Relaxed structures from a DFT study of a vacancy of O next to a vacancy of Sn in SnO2 (P42/mnm)

They can include metastable forms and reference structures, such as a clean host or a free molecule. Learned potentials proposed many of the starting structures, and made any amorphous part.

A periodic cell (O79Sn39, charge -1, net moment 1 μB), relaxed in HSE06:
118
Lattice="9.5091 -4.7546 -6.3757 -4.7546 -9.5091 6.3757 -9.5091 4.7546 -6.3757" pbc="T T T"
O 1.153 -0.844 -11.009
O 1.485 -3.346 -9.583
O -1.43 -1.467 -9.565
O -3.362 1.509 -9.528
O -3.803 -5.622 -7.979
O -0.898 -3.818 -7.981
O 3.854 -3.813 -7.981
Sn -2.359 -2.376 -7.983
Sn 2.35 -2.364 -8
O -3.82 -0.917 -7.971
O 0.898 -0.901 -8.016
O -5.699 0.914 -7.957
O -3.309 -7.962 -6.398
O -1.414 -6.166 -6.371
O 3.298 -6.217 -6.378
Sn -4.732 -4.755 -6.379
Sn 0.005 -4.751 -6.38
Sn 4.776 -4.777 -6.387
O -3.292 -3.28 -6.377
O 1.48 -3.324 -6.409
O 6.231 -3.295 -6.421
O -6.206 -1.454 -6.371
O -1.454 -1.448 -6.375
Sn -4.738 -0.007 -6.384
O -8.049 1.436 -6.371
O -3.28 1.447 -6.34
O 0.985 -0.982 -4.898
O -0.922 -8.58 -4.807
O 3.794 -8.62 -4.75
Sn -7.094 -7.158 -4.763
Sn -2.446 -7.151 -4.835
Sn 2.378 -7.131 -4.779
Sn 7.161 -7.089 -4.821
O 0.945 -5.667 -4.788
O 5.658 -5.663 -4.767
O -3.844 -5.626 -4.761
O -5.679 -3.82 -4.797
O -0.893 -3.795 -4.777
O 3.86 -3.847 -4.809
Sn -7.136 -2.383 -4.784
Sn -2.367 -2.371 -4.768
Sn 2.423 -2.431 -4.813
O -8.591 -0.939 -4.787
O -3.82 -0.922 -4.776
O -5.62 0.9 -4.761
Sn -7.08 2.295 -4.806
O -5.742 -8.538 -4.695
Sn 0.184 -0.182 -3.262
O -1.468 -10.955 -3.214
Sn 4.78 -9.484 -3.173
Sn -4.842 -9.419 -3.236
Sn -0.053 -9.449 -3.215
O -3.298 -8.047 -3.181
O 1.439 -8.037 -3.184
O 6.216 -8.024 -3.208
O -1.466 -6.22 -3.226
O 3.301 -6.21 -3.184
O -6.251 -6.14 -3.157
Sn -9.489 -4.787 -3.189
Sn 0.001 -4.778 -3.2
Sn -4.762 -4.721 -3.179
Sn 4.751 -4.741 -3.178
O -8.055 -3.312 -3.195
O -3.282 -3.272 -3.161
O 1.482 -3.338 -3.222
O -10.983 -1.484 -3.167
O -6.213 -1.469 -3.187
O -1.463 -1.392 -3.172
Sn -9.521 -0.024 -3.19
Sn -4.741 -0.038 -3.167
O -3.212 1.404 -3.111
O 0.95 -0.941 -1.679
Sn 2.225 -11.723 -1.563
O 0.84 -10.345 -1.606
O -5.702 -8.559 -1.567
O -0.953 -8.558 -1.594
O 3.811 -8.589 -1.589
Sn -7.139 -7.114 -1.578
Sn -2.396 -7.102 -1.611
Sn 2.373 -7.121 -1.591
O -8.575 -5.673 -1.572
O -3.859 -5.675 -1.594
O 0.915 -5.688 -1.588
O -10.409 -3.861 -1.607
O -0.918 -3.872 -1.614
O -5.698 -3.831 -1.582
Sn -7.148 -2.387 -1.59
Sn 2.338 -2.343 -1.608
O -8.582 -0.93 -1.605
O -3.848 -0.95 -1.593
Sn -11.897 -2.414 -1.548
Sn -2.328 -2.369 -1.539
O -1.446 -10.972 -0.033
O 3.3 -10.967 -0.04
Sn -4.752 -9.506 -0.039
Sn -0.058 -9.46 0.02
O -3.305 -8.045 0
O 1.437 -8.048 -0.002
O -10.914 -6.274 -0.001
O -6.204 -6.224 0.039
O -1.471 -6.213 0.009
Sn -9.515 -4.775 0.007
Sn -4.769 -4.753 0.013
Sn -0.015 -4.751 0.002
O -8.055 -3.312 0.011
O -3.342 -3.341 0.014
O -1.479 -1.502 0.002
O 0.932 -10.432 1.558
O -5.624 -8.639 1.64
O -0.954 -8.589 1.622
Sn -7.091 -7.168 1.63
Sn -2.407 -7.124 1.61
O -8.569 -5.697 1.637
O -3.864 -5.691 1.613
O -0.927 -3.864 1.608
O -1.416 -11.001 3.149
O -3.368 -8.042 3.201
O -6.162 -6.283 3.266

A periodic cell (O79Sn39, charge -2), relaxed in HSE06:
118
Lattice="9.5091 -4.7546 -6.3757 -4.7546 -9.5091 6.3757 -9.5091 4.7546 -6.3757" pbc="T T T"
O 0.91 -0.938 -11.151
O 1.473 -3.3 -9.576
O -1.519 -1.358 -9.587
O -3.282 1.462 -9.564
O -0.995 -3.758 -8.079
O 3.854 -3.838 -7.988
Sn -2.342 -2.402 -7.972
O -3.847 -0.944 -7.987
O 0.922 -0.895 -7.982
O -5.663 0.905 -7.973
O -3.844 -5.672 -7.947
Sn 2.32 -2.437 -7.926
O -3.341 -8.097 -6.386
Sn -4.755 -4.719 -6.381
Sn 4.721 -4.718 -6.366
O 6.211 -3.283 -6.379
O -3.354 -3.242 -6.367
O -6.238 -1.442 -6.406
O -1.494 -1.398 -6.367
Sn -4.732 -0.03 -6.378
Sn 0.002 -0.015 -6.375
O -8.046 1.441 -6.371
O -3.29 1.448 -6.38
O -1.452 -6.3 -6.344
O 3.274 -6.21 -6.329
O 1.536 -3.291 -6.345
O -5.667 -8.562 -4.782
O -0.955 -8.641 -4.772
Sn 2.523 -7.289 -4.813
Sn -7.115 -7.122 -4.787
Sn -2.376 -7.095 -4.824
Sn 7.143 -7.138 -4.762
O 5.653 -5.685 -4.798
O -3.868 -5.649 -4.766
O -5.709 -3.823 -4.806
O 3.873 -3.802 -4.756
Sn -7.157 -2.363 -4.785
Sn -2.327 -2.417 -4.783
Sn 2.351 -2.387 -4.822
O -8.597 -0.928 -4.754
O -3.805 -0.924 -4.781
O 0.923 -0.893 -4.761
O -5.662 0.913 -4.799
Sn -7.133 2.366 -4.764
O -0.939 -3.816 -4.676
O 1.394 -7.97 -3.266
O 3.213 -6.163 -3.261
O -1.455 -10.992 -3.161
Sn -4.752 -9.497 -3.192
Sn -0.03 -9.534 -3.201
Sn 4.805 -9.549 -3.168
O -3.283 -8.033 -3.209
O 6.125 -8.003 -3.214
O -6.215 -6.19 -3.183
O -1.394 -6.222 -3.194
Sn -9.5 -4.784 -3.193
Sn 4.779 -4.754 -3.196
Sn -4.787 -4.708 -3.193
O -8.003 -3.389 -3.219
O 1.472 -3.369 -3.191
O -3.336 -3.264 -3.153
O -10.984 -1.475 -3.195
O -6.136 -1.514 -3.222
O -1.478 -1.42 -3.154
Sn -4.753 -0.01 -3.201
O -3.298 1.459 -3.191
Sn -0.183 -4.573 -3.091
Sn -9.52 0 -3.036
O -8.528 -0.998 -1.699
Sn 2.384 -11.882 -1.598
O 0.969 -10.388 -1.624
O -5.654 -8.556 -1.592
O -0.894 -8.57 -1.612
O 3.789 -8.573 -1.633
Sn -7.123 -7.131 -1.593
Sn -2.36 -7.143 -1.606
Sn 2.331 -7.094 -1.624
O -8.585 -5.694 -1.576
O -3.811 -5.675 -1.628
O 0.865 -5.625 -1.622
O -10.422 -3.881 -1.611
O -5.696 -3.83 -1.559
Sn 2.381 -2.402 -1.599
Sn -7.176 -2.347 -1.616
Sn -2.426 -2.321 -1.569
O 0.901 -0.97 -1.597
O -3.862 -0.9 -1.568
O -0.987 -3.774 -1.459
Sn -11.819 -2.342 -1.542
O -1.413 -10.921 -0.019
O 3.298 -10.945 -0.011
Sn 0.01 -9.511 -0.012
O -3.289 -8.059 -0.005
O 1.431 -8.026 -0.03
O -10.964 -6.232 0.002
O -6.193 -6.217 -0.002
O -1.459 -6.223 0.002
Sn -9.532 -4.752 0.004
Sn -4.702 -4.801 -0.025
O -8.059 -3.297 0.042
O -3.328 -3.284 0.017
O -1.487 -1.421 0.021
Sn 0 -0.01 0.002
Sn -0.005 -4.761 0.075
O 0.936 -10.44 1.583
O -5.66 -8.568 1.596
O -0.903 -8.596 1.597
Sn -2.365 -7.164 1.616
Sn -7.123 -7.141 1.591
O -8.566 -5.674 1.59
O -3.812 -5.707 1.588
O -5.633 -3.94 1.591
O -0.926 -3.833 1.625
O -1.467 -10.991 3.175
Sn -4.749 -9.495 3.201
O -3.294 -8.051 3.23
O -6.192 -6.22 3.183
O -5.696 -8.596 4.786

A periodic cell (O79Sn39, charge -1, net moment 1 μB), relaxed in DD-r2SCAN (24.3% exact exchange):
118
Lattice="9.4416 -4.7208 -6.343 -4.7208 -9.4416 6.343 -9.4416 4.7208 -6.343" pbc="T T T"
O 1.139 -0.841 -10.963
O 1.472 -3.323 -9.535
O -1.414 -1.457 -9.513
O -3.341 1.498 -9.479
Sn 2.337 -2.35 -7.959
O 0.897 -0.899 -7.976
O -3.769 -5.583 -7.939
O -0.894 -3.792 -7.939
O 3.826 -3.787 -7.941
Sn -2.342 -2.361 -7.943
O -3.789 -0.912 -7.931
O -5.659 0.908 -7.916
O -3.294 -7.91 -6.367
Sn 4.745 -4.745 -6.354
O 1.467 -3.302 -6.376
O 6.184 -3.273 -6.389
Sn -4.702 -0.008 -6.352
O 3.278 -6.173 -6.345
O -1.404 -6.126 -6.337
Sn -4.695 -4.724 -6.346
Sn 0.005 -4.72 -6.348
O -3.269 -3.259 -6.344
O -6.158 -1.443 -6.339
O -1.44 -1.438 -6.343
O -7.99 1.421 -6.337
O -3.257 1.435 -6.309
O 0.979 -0.975 -4.869
O -0.919 -8.521 -4.782
Sn -2.432 -7.107 -4.811
Sn 2.363 -7.082 -4.755
Sn 7.117 -7.035 -4.796
O 0.941 -5.631 -4.765
O -5.638 -3.792 -4.773
O -0.887 -3.768 -4.753
O 3.832 -3.82 -4.786
Sn -7.084 -2.366 -4.76
Sn 2.404 -2.414 -4.787
O -8.527 -0.935 -4.763
O -3.789 -0.918 -4.753
Sn -7.027 2.277 -4.782
O 3.767 -8.558 -4.727
O -5.705 -8.474 -4.664
Sn -7.047 -7.104 -4.74
O -3.812 -5.589 -4.736
O 5.623 -5.625 -4.742
Sn -2.349 -2.356 -4.744
O -5.578 0.893 -4.736
O -1.454 -10.878 -3.199
Sn -4.806 -9.354 -3.219
Sn -0.051 -9.386 -3.198
Sn 4.749 -9.418 -3.158
O -3.274 -7.996 -3.163
O 1.428 -7.984 -3.168
O 6.172 -7.968 -3.193
O -1.452 -6.178 -3.211
O 3.281 -6.165 -3.168
Sn -9.421 -4.753 -3.173
Sn -4.725 -4.687 -3.163
Sn 0.002 -4.747 -3.184
Sn 4.718 -4.708 -3.163
O -7.997 -3.291 -3.179
O 1.472 -3.319 -3.206
O -10.901 -1.473 -3.151
O -6.165 -1.457 -3.171
O -1.451 -1.379 -3.157
Sn 0.177 -0.174 -3.243
Sn -9.453 -0.025 -3.173
Sn -4.703 -0.039 -3.151
O -6.204 -6.093 -3.142
O -3.258 -3.25 -3.145
O -3.187 1.39 -3.096
O 0.949 -0.938 -1.677
Sn 2.218 -11.646 -1.556
O 0.84 -10.276 -1.599
O -5.661 -8.498 -1.559
O -0.946 -8.497 -1.586
O 3.786 -8.528 -1.582
Sn -7.086 -7.063 -1.571
Sn -2.376 -7.052 -1.603
Sn 2.358 -7.073 -1.583
O 0.911 -5.651 -1.58
O -8.511 -5.633 -1.564
O -3.827 -5.636 -1.586
O -10.338 -3.832 -1.6
O -5.656 -3.801 -1.574
O -0.912 -3.843 -1.607
Sn -7.095 -2.371 -1.583
Sn 2.326 -2.331 -1.599
O -8.518 -0.926 -1.597
O -3.816 -0.947 -1.584
Sn -11.815 -2.4 -1.541
Sn -2.306 -2.349 -1.531
O -1.433 -10.893 -0.032
O 3.279 -10.886 -0.041
Sn -4.716 -9.44 -0.039
Sn -0.055 -9.395 0.018
O -3.281 -7.991 0
O 1.427 -7.994 -0.002
O -10.831 -6.23 0
O -6.156 -6.177 0.037
O -1.456 -6.168 0.008
Sn -9.447 -4.74 0.007
Sn -4.732 -4.718 0.012
Sn -0.014 -4.717 0.001
O -7.998 -3.291 0.01
O -3.315 -3.315 0.014
O -1.459 -1.487 0.002
O 0.929 -10.359 1.549
O -5.586 -8.574 1.629
O -0.948 -8.528 1.613
Sn -7.039 -7.116 1.619
Sn -2.386 -7.073 1.601
O -8.503 -5.659 1.628
O -3.831 -5.651 1.603
O -0.921 -3.836 1.6
O -1.402 -10.925 3.132
O -3.347 -7.984 3.182
O -6.112 -6.237 3.249

A periodic cell (O79Sn39, charge -2), relaxed in DD-r2SCAN (24.3% exact exchange):
118
Lattice="9.4416 -4.7208 -6.343 -4.7208 -9.4416 6.343 -9.4416 4.7208 -6.343" pbc="T T T"
O 0.905 -0.93 -11.095
O 1.457 -3.278 -9.532
O -1.509 -1.343 -9.538
O -3.262 1.449 -9.515
O -0.993 -3.726 -8.044
O -3.814 -5.632 -7.907
O 3.822 -3.808 -7.948
Sn -2.331 -2.38 -7.931
Sn 2.295 -2.425 -7.886
O -3.823 -0.938 -7.947
O 0.915 -0.892 -7.942
O -5.627 0.901 -7.932
O -3.316 -8.036 -6.355
O -6.193 -1.431 -6.371
O -1.434 -6.252 -6.31
O 3.253 -6.165 -6.296
Sn -4.722 -4.687 -6.348
Sn 4.684 -4.683 -6.334
O 1.519 -3.276 -6.31
O 6.163 -3.261 -6.347
O -3.337 -3.218 -6.335
O -1.485 -1.382 -6.335
Sn -4.701 -0.029 -6.344
Sn 0.001 -0.014 -6.343
O -7.992 1.43 -6.339
O -3.27 1.436 -6.347
O -5.628 -8.498 -4.759
Sn 2.497 -7.232 -4.788
Sn -7.066 -7.071 -4.763
Sn -2.357 -7.042 -4.799
O 5.612 -5.645 -4.774
O -5.671 -3.795 -4.782
Sn -2.315 -2.395 -4.759
Sn 2.33 -2.373 -4.797
Sn -7.108 -2.347 -4.759
O -3.778 -0.917 -4.756
O -5.626 0.909 -4.774
O -0.955 -8.579 -4.746
Sn 7.089 -7.084 -4.737
O -3.839 -5.611 -4.741
O 3.844 -3.771 -4.731
O -8.536 -0.923 -4.731
O 0.917 -0.888 -4.736
Sn -7.083 2.351 -4.74
O -0.938 -3.784 -4.646
Sn -0.033 -9.466 -3.183
Sn 4.768 -9.48 -3.152
Sn -4.719 -9.428 -3.176
O -3.263 -7.977 -3.193
O 1.379 -7.916 -3.248
O 6.077 -7.946 -3.198
O -1.382 -6.179 -3.176
O -6.172 -6.144 -3.166
O 3.189 -6.117 -3.244
Sn -9.436 -4.751 -3.177
Sn -4.754 -4.675 -3.177
Sn 4.741 -4.72 -3.18
O -7.949 -3.369 -3.202
O 1.46 -3.348 -3.173
O -10.904 -1.46 -3.183
O -6.091 -1.503 -3.205
Sn -4.721 -0.01 -3.184
O -3.278 1.448 -3.175
O -1.446 -10.914 -3.143
Sn -0.177 -4.547 -3.079
O -3.317 -3.24 -3.137
O -1.468 -1.404 -3.139
Sn -9.454 0.001 -3.024
O -8.465 -0.993 -1.699
Sn 2.365 -11.797 -1.589
O 0.961 -10.316 -1.615
O -5.616 -8.492 -1.584
O -0.893 -8.508 -1.602
O 3.757 -8.51 -1.625
Sn -7.074 -7.08 -1.585
Sn -2.346 -7.092 -1.598
Sn 2.312 -7.045 -1.613
O -8.525 -5.654 -1.567
O -3.784 -5.635 -1.62
O 0.861 -5.589 -1.612
O -10.352 -3.85 -1.604
O -5.658 -3.801 -1.551
Sn 2.363 -2.384 -1.591
Sn -7.123 -2.334 -1.607
Sn -2.408 -2.305 -1.562
O 0.896 -0.963 -1.589
O -3.835 -0.894 -1.559
O -0.98 -3.747 -1.457
Sn -11.731 -2.318 -1.534
O 3.275 -10.865 -0.011
O -1.408 -10.846 -0.019
Sn 0.006 -9.445 -0.011
O -3.27 -8.003 -0.005
O 1.418 -7.973 -0.028
O -10.886 -6.186 0.001
O -6.15 -6.17 -0.002
O -1.449 -6.176 0.001
Sn -4.671 -4.765 -0.023
Sn -9.468 -4.716 0.004
O -8.005 -3.277 0.043
O -3.307 -3.262 0.016
O -1.474 -1.408 0.02
Sn 0 -0.007 0.001
Sn -0.007 -4.726 0.073
O 0.927 -10.369 1.574
O -5.622 -8.504 1.588
O -0.901 -8.535 1.588
Sn -7.075 -7.089 1.583
Sn -2.35 -7.112 1.607
O -3.785 -5.667 1.58
O -8.507 -5.634 1.582
O -5.598 -3.907 1.583
O -0.924 -3.802 1.616
O -1.457 -10.911 3.158
Sn -4.716 -9.425 3.185
O -3.272 -7.993 3.215
O -6.148 -6.174 3.167
O -5.658 -8.532 4.762

A periodic cell (O79Sn39, charge -1, net moment 1 μB), relaxed in r2SCAN:
118
Lattice="9.5192 -4.7596 -6.4013 -4.7596 -9.5192 6.4013 -9.5192 4.7596 -6.4013" pbc="T T T"
O 1.151 -0.843 -11.057
O 1.486 -3.355 -9.619
O -1.431 -1.468 -9.601
O -3.361 1.506 -9.569
O -3.8 -5.628 -8.012
O -0.902 -3.822 -8.012
O 3.859 -3.815 -8.013
Sn -2.363 -2.378 -8.015
Sn 2.352 -2.371 -8.029
O -3.825 -0.918 -8.001
O 0.904 -0.908 -8.044
O -5.707 0.919 -7.992
O -3.324 -7.983 -6.427
O -1.417 -6.178 -6.394
O 3.303 -6.224 -6.404
Sn -4.734 -4.761 -6.405
Sn 0.003 -4.758 -6.405
Sn 4.782 -4.783 -6.412
O -3.296 -3.284 -6.402
O 1.481 -3.332 -6.432
O 6.241 -3.305 -6.446
O -6.213 -1.452 -6.397
O -1.454 -1.449 -6.401
Sn -4.748 0 -6.409
O -8.057 1.433 -6.401
O -3.282 1.447 -6.369
Sn -2.452 -7.169 -4.856
O 0.985 -0.982 -4.913
O -0.921 -8.59 -4.828
O 3.799 -8.63 -4.771
Sn -7.097 -7.171 -4.784
Sn 2.381 -7.14 -4.799
Sn 7.176 -7.094 -4.839
O 0.948 -5.675 -4.808
O 5.669 -5.671 -4.787
O -3.844 -5.636 -4.781
O -5.684 -3.824 -4.817
O -0.895 -3.797 -4.796
O 3.866 -3.85 -4.829
Sn -7.143 -2.386 -4.804
Sn -2.371 -2.372 -4.788
Sn 2.423 -2.433 -4.831
O -8.6 -0.943 -4.806
O -3.826 -0.921 -4.797
O -5.632 0.91 -4.779
Sn -7.105 2.308 -4.827
O -5.729 -8.548 -4.724
Sn -4.832 -9.443 -3.255
Sn 0.18 -0.177 -3.27
O -1.47 -10.965 -3.226
Sn -0.049 -9.46 -3.228
Sn 4.788 -9.495 -3.187
O -3.299 -8.057 -3.191
O 1.443 -8.049 -3.197
O 6.222 -8.032 -3.222
O -1.465 -6.229 -3.242
O 3.307 -6.216 -3.198
O -6.253 -6.148 -3.173
Sn -9.495 -4.795 -3.203
Sn 0 -4.784 -3.213
Sn -4.763 -4.726 -3.193
Sn 4.757 -4.747 -3.191
O -8.062 -3.318 -3.209
O -3.284 -3.275 -3.173
O 1.482 -3.342 -3.234
O -10.991 -1.487 -3.18
O -6.218 -1.47 -3.2
O -1.468 -1.389 -3.183
Sn -9.531 -0.025 -3.202
Sn -4.748 -0.035 -3.182
O -3.214 1.4 -3.127
O 0.942 -0.938 -1.673
Sn 2.239 -11.746 -1.571
O 0.846 -10.365 -1.616
O -5.702 -8.572 -1.581
O -0.95 -8.568 -1.601
O 3.817 -8.598 -1.596
Sn -7.139 -7.126 -1.587
Sn -2.393 -7.109 -1.617
Sn 2.378 -7.129 -1.597
O -8.579 -5.683 -1.579
O -3.857 -5.68 -1.6
O 0.916 -5.697 -1.595
O -10.419 -3.867 -1.615
O -0.919 -3.873 -1.62
O -5.701 -3.834 -1.589
Sn -11.909 -2.42 -1.554
Sn -7.155 -2.392 -1.597
Sn 2.339 -2.344 -1.615
O -3.851 -0.953 -1.6
O -8.591 -0.934 -1.61
Sn -2.326 -2.368 -1.545
O -1.445 -10.986 -0.032
O 3.308 -10.979 -0.04
Sn -4.756 -9.516 -0.039
Sn -0.053 -9.477 0.018
O -3.306 -8.055 -0.001
O 1.441 -8.061 -0.003
O -10.923 -6.282 -0.002
O -6.205 -6.231 0.036
O -1.468 -6.219 0.009
Sn -9.524 -4.783 0.006
Sn -4.769 -4.757 0.012
Sn -0.013 -4.758 0.002
O -8.062 -3.32 0.011
O -3.339 -3.339 0.014
O -1.47 -1.484 0.003
O 0.938 -10.449 1.563
O -5.63 -8.646 1.644
O -0.952 -8.601 1.627
Sn -7.096 -7.176 1.634
Sn -2.405 -7.133 1.615
O -8.575 -5.706 1.643
O -3.862 -5.697 1.618
O -0.927 -3.866 1.614
O -1.418 -11.012 3.162
O -3.371 -8.049 3.214
O -6.16 -6.29 3.277

A periodic cell (O79Sn39, charge -2), relaxed in r2SCAN:
118
Lattice="9.5192 -4.7596 -6.4013 -4.7596 -9.5192 6.4013 -9.5192 4.7596 -6.4013" pbc="T T T"
O 0.912 -0.939 -11.197
O 1.47 -3.306 -9.616
O -1.52 -1.358 -9.625
O -3.288 1.462 -9.603
O -0.989 -3.767 -8.093
O -3.847 -5.677 -7.98
O 3.854 -3.841 -8.021
Sn -2.344 -2.406 -8.005
Sn 2.315 -2.445 -7.957
O -3.851 -0.949 -8.02
O 0.922 -0.898 -8.014
O -5.67 0.907 -8.005
O -3.344 -8.101 -6.414
O -1.444 -6.294 -6.369
O 3.278 -6.214 -6.356
Sn -4.762 -4.724 -6.407
Sn 4.725 -4.722 -6.392
O 1.525 -3.306 -6.368
O 6.215 -3.287 -6.405
O -3.361 -3.244 -6.393
O -6.246 -1.442 -6.43
O -1.498 -1.397 -6.393
Sn -4.737 -0.032 -6.403
Sn 0.001 -0.014 -6.401
O -8.057 1.442 -6.396
O -3.295 1.448 -6.406
O -0.964 -8.651 -4.791
O -5.674 -8.569 -4.803
Sn 2.513 -7.287 -4.832
Sn -7.124 -7.128 -4.807
Sn -2.378 -7.099 -4.845
Sn 7.148 -7.144 -4.782
O -3.873 -5.655 -4.785
O 5.659 -5.691 -4.818
O -5.719 -3.826 -4.826
O 3.877 -3.803 -4.775
Sn -7.167 -2.365 -4.805
Sn -2.329 -2.42 -4.803
Sn 2.35 -2.393 -4.844
O -8.608 -0.929 -4.77
O -3.807 -0.927 -4.799
O 0.924 -0.894 -4.78
O -5.67 0.915 -4.818
Sn -7.141 2.369 -4.783
O -0.934 -3.826 -4.712
O 1.387 -7.978 -3.278
O 3.214 -6.164 -3.273
O -1.459 -11.005 -3.171
Sn 4.806 -9.557 -3.182
Sn -4.757 -9.505 -3.205
Sn -0.034 -9.544 -3.213
O -3.29 -8.041 -3.223
O 6.13 -8.011 -3.227
O -6.223 -6.195 -3.196
O -1.396 -6.23 -3.208
Sn -9.514 -4.79 -3.206
Sn 4.783 -4.759 -3.209
Sn -4.795 -4.712 -3.206
O -8.015 -3.392 -3.231
O 1.475 -3.375 -3.206
O -3.339 -3.269 -3.168
O -10.996 -1.472 -3.209
O -6.144 -1.515 -3.235
O -1.478 -1.421 -3.169
Sn -4.759 -0.011 -3.214
O -3.304 1.46 -3.203
Sn -0.181 -4.582 -3.112
Sn -9.532 0.001 -3.05
O -8.545 -0.991 -1.692
Sn 2.384 -11.894 -1.605
O 0.97 -10.398 -1.631
O -5.661 -8.563 -1.599
O -0.899 -8.577 -1.618
O 3.789 -8.58 -1.639
Sn -7.132 -7.138 -1.6
Sn -2.366 -7.149 -1.612
Sn 2.33 -7.102 -1.629
O -8.595 -5.7 -1.582
O -3.818 -5.68 -1.635
O 0.866 -5.632 -1.627
O -10.437 -3.882 -1.618
O -5.706 -3.83 -1.566
Sn 2.382 -2.405 -1.606
Sn -7.188 -2.347 -1.623
Sn -2.427 -2.325 -1.576
O 0.902 -0.972 -1.604
O -3.866 -0.903 -1.574
O -0.987 -3.779 -1.471
Sn -11.829 -2.337 -1.547
O 3.301 -10.955 -0.011
O -1.419 -10.935 -0.02
Sn 0.006 -9.521 -0.012
O -3.296 -8.068 -0.005
O 1.428 -8.035 -0.028
O -10.976 -6.238 0.001
O -6.202 -6.22 -0.002
O -1.463 -6.227 0.003
Sn -9.545 -4.756 0.004
Sn -4.713 -4.802 -0.023
O -8.073 -3.301 0.041
O -3.334 -3.287 0.016
O -1.488 -1.421 0.02
Sn 0 -0.009 0.001
Sn -0.007 -4.765 0.074
O 0.935 -10.452 1.589
O -5.667 -8.575 1.602
O -0.908 -8.604 1.603
Sn -2.371 -7.17 1.622
Sn -7.133 -7.148 1.597
O -8.577 -5.681 1.596
O -3.818 -5.711 1.594
O -5.646 -3.938 1.598
O -0.93 -3.835 1.633
O -1.47 -11.002 3.187
Sn -4.754 -9.503 3.214
O -3.299 -8.057 3.246
O -6.2 -6.225 3.196
O -5.705 -8.605 4.805
